Relaxed crystal structures

MnMoO4 (P2/c), relaxed in r2SCAN+U+rVV10:
{"group": "P2/c", "cell": {"a": 4.783, "b": 5.729, "c": 4.947, "beta": 90.64}, "sites": [["Mn", "2e", 0, 0.1861, 0.25], ["Mo", "2f", 0.5, 0.6868, 0.25], ["O", "4g", 0.2472, 0.1223, 0.601], ["O", "4g", 0.2862, 0.397, 0.0546]]}

MgMo2O4 (Fd-3m), relaxed in r2SCAN+U+rVV10:
{"group": "Fd-3m", "origin": 2, "cell": {"a": 8.758}, "sites": [["Mg", "8a", 0.125, 0.125, 0.125], ["Mo", "16d", 0.5, 0.5, 0.5], ["O", "32e", 0.2556, 0.2556, 0.2556]]}

MgSc2O4 (Fd-3m), relaxed in r2SCAN+U+rVV10:
{"group": "Fd-3m", "origin": 2, "cell": {"a": 8.727}, "sites": [["Mg", "8a", 0.125, 0.125, 0.125], ["Sc", "16d", 0.5, 0.5, 0.5], ["O", "32e", 0.2587, 0.2587, 0.2587]]}

VMo2O6 (P42/mnm), relaxed in r2SCAN+U+rVV10:
{"group": "P4_2/mnm", "cell": {"a": 4.575, "c": 9.372}, "sites": [["V", "2a", 0, 0, 0], ["Mo", "4e", 0, 0, 0.333], ["O", "4f", 0.2933, 0.2933, 0], ["O", "8j", 0.3048, 0.3048, 0.3366]]}

MoO2 (P42/mnm), relaxed in r2SCAN+U+rVV10:
{"group": "P4_2/mnm", "cell": {"a": 4.641, "c": 3.199}, "sites": [["Mo", "2a", 0, 0, 0], ["O", "4f", 0.3034, 0.3034, 0]]}

YMoO3 (Pnma), relaxed in r2SCAN+U+rVV10:
{"group": "Pnma", "cell": {"a": 5.799, "b": 7.811, "c": 5.413}, "sites": [["Y", "4c", 0.0689, 0.25, 0.479], ["Mo", "4a", 0, 0, 0], ["O", "4c", 0.4346, 0.25, 0.6377], ["O", "8d", 0.1911, 0.5663, 0.6829]]}

MnMoO4 (C2/m), relaxed in r2SCAN+U+rVV10:
{"group": "C2/m", "cell": {"a": 10.494, "b": 9.475, "c": 7.155, "beta": 106.81}, "sites": [["Mn", "4g", 0, 0.6832, 0], ["Mn", "4i", 0.2941, 0, 0.6375], ["Mo", "4h", 0, 0.7492, 0.5], ["Mo", "4i", 0.2313, 0, 0.0946], ["O", "8j", 0.5419, 0.1526, 0.3084], ["O", "4i", 0.358, 0, 0.9631], ["O", "8j", 0.6365, 0.3471, 0.0298], ["O", "4i", 0.3028, 0, 0.3497], ["O", "8j", 0.6386, 0.3535, 0.6089]]}

MnMoO4 (C2/m), relaxed in r2SCAN+U:
{"group": "C2/m", "cell": {"a": 10.531, "b": 9.528, "c": 7.174, "beta": 106.48}, "sites": [["Mn", "4g", 0, 0.6835, 0], ["Mn", "4i", 0.2942, 0, 0.6372], ["Mo", "4h", 0, 0.7501, 0.5], ["Mo", "4i", 0.2304, 0, 0.0943], ["O", "8j", 0.5419, 0.1531, 0.3094], ["O", "4i", 0.3576, 0, 0.9633], ["O", "8j", 0.6361, 0.348, 0.03], ["O", "4i", 0.3005, 0, 0.348], ["O", "8j", 0.6378, 0.3539, 0.6073]]}
